Relaxed point defects in ZrO2 (P42/nmc)

Each is one defect in a periodic cell, named by the atoms that it adds and removes. Nearby atoms may have rearranged, and its site needn't be the most stable one. Unless it was free, the lattice is the bulk crystal's, which may come from another functional.

One interstitial Al atom (AlO40Zr20, charge +3), loosely relaxed in r2SCAN:
61
Lattice="3.6015 7.2029 -5.2281 3.6015 7.2029 5.2281 7.2029 -3.6015 -5.2281" pbc="T T T"
O 9.816 2.635 -7.937
O 8.076 4.536 -7.577
Zr 9.854 4.477 -6.489
Zr 6.298 4.59 -6.496
O 6.313 6.56 -5.718
O 6.319 2.699 -5.401
O 9.871 2.674 -5.399
O 9.9 6.293 -5.372
O 13.532 9.917 -5.342
O 4.571 4.539 -4.98
O 8.025 4.522 -4.954
O 11.696 8.143 -4.978
O 8.159 0.855 -4.95
O 8.106 8.094 -4.811
Al 6.288 8.088 -4.478
Zr 4.646 2.685 -3.971
Zr 8.094 2.691 -3.953
Zr 11.698 6.325 -3.998
Zr 7.891 -0.857 -3.816
Zr 4.3 6.211 -3.8
Zr 8.3 6.233 -3.813
Zr 11.697 9.89 -3.833
Zr 8.286 9.96 -3.8
O 6.292 6.716 -3.219
O 6.294 9.456 -3.218
O 2.74 2.715 -3.056
O 6.194 -0.91 -2.752
O 6.385 2.691 -2.763
O 9.802 2.674 -2.762
O 9.995 6.273 -2.752
O 9.974 9.931 -2.709
O 4.608 0.947 -2.461
O 4.543 4.542 -2.36
O 8.047 11.632 -2.362
O 8.123 0.72 -2.325
O 8.066 4.641 -2.332
O 11.715 8.032 -2.347
O 4.386 8.082 -2.262
O 8.204 8.087 -2.269
Zr 2.693 0.882 -1.91
Zr 6.319 0.859 -1.267
Zr 2.685 4.383 -1.265
Zr 9.875 4.511 -1.266
Zr 6.294 8.087 -1.324
Zr 9.938 8.096 -1.261
Zr 6.292 4.377 -1.23
Zr 6.298 11.795 -1.23
O 2.656 2.407 -0.488
O 6.316 6.231 -0.436
O 6.272 9.941 -0.43
O 6.258 2.652 -0.114
O 9.892 6.282 -0.144
O 4.41 4.428 0.247
O 8.096 4.428 0.246
O 4.547 8.077 0.27
O 8.041 8.095 0.265
O 0.868 0.877 0.428
Zr 8.095 6.244 1.227
Zr 4.338 6.282 1.263
O 6.25 6.255 2.168
O 4.381 8.016 2.773

One interstitial Al atom (AlO40Zr20, charge +1), loosely relaxed in r2SCAN:
61
Lattice="3.6015 7.2029 -5.2281 3.6015 7.2029 5.2281 7.2029 -3.6015 -5.2281" pbc="T T T"
O 9.858 2.76 -8.064
O 8.09 4.538 -7.673
Zr 6.308 4.442 -6.577
Zr 9.965 4.481 -6.591
O 6.48 6.183 -5.624
O 6.128 2.707 -5.489
O 10.074 2.688 -5.481
O 9.869 6.309 -5.509
O 13.707 10.039 -5.373
O 8.017 1.078 -5.156
O 8.188 4.313 -5.159
O 4.499 4.542 -5.075
O 11.734 8.086 -5.057
O 4.955 8.065 -4.638
O 7.659 8.131 -4.638
Zr 8.051 -0.695 -4.156
Zr 8.162 6.084 -4.159
Zr 11.704 9.901 -4.055
Zr 4.509 2.808 -3.957
Zr 4.414 6.167 -3.876
Zr 8.189 10.039 -3.885
Zr 8.11 2.696 -3.826
Zr 11.692 6.349 -3.774
Al 6.308 8.095 -3.384
O 6.357 6.314 -3.082
O 6.252 9.873 -3.077
O 6.425 -1.071 -2.897
O 2.76 2.57 -2.888
O 9.788 6.459 -2.895
O 6.279 2.648 -2.843
O 9.936 2.748 -2.837
O 9.945 9.833 -2.843
O 8.172 0.788 -2.607
O 8.045 4.604 -2.606
O 4.511 4.505 -2.455
O 8.096 11.695 -2.456
O 11.72 8.059 -2.441
O 4.606 0.712 -2.132
O 4.761 7.939 -2.128
O 7.846 8.244 -2.128
Zr 6.501 0.916 -1.392
Zr 9.714 4.481 -1.391
Zr 9.845 8.116 -1.364
Zr 2.706 0.896 -1.306
Zr 6.369 4.323 -1.289
Zr 2.699 4.556 -1.345
Zr 6.241 11.882 -1.286
Zr 6.303 8.102 -0.713
O 2.542 2.814 -0.39
O 9.942 6.287 -0.278
O 6.102 2.563 -0.154
O 6.301 6.173 -0.169
O 6.314 10.032 -0.171
O 4.51 4.462 0.151
O 8.075 4.51 0.168
O 4.518 8.126 0.47
O 8.09 8.077 0.469
Zr 4.501 6.193 1.273
Zr 8.12 6.251 1.45
O 6.248 6.428 2.342
O 4.407 8.279 3.101
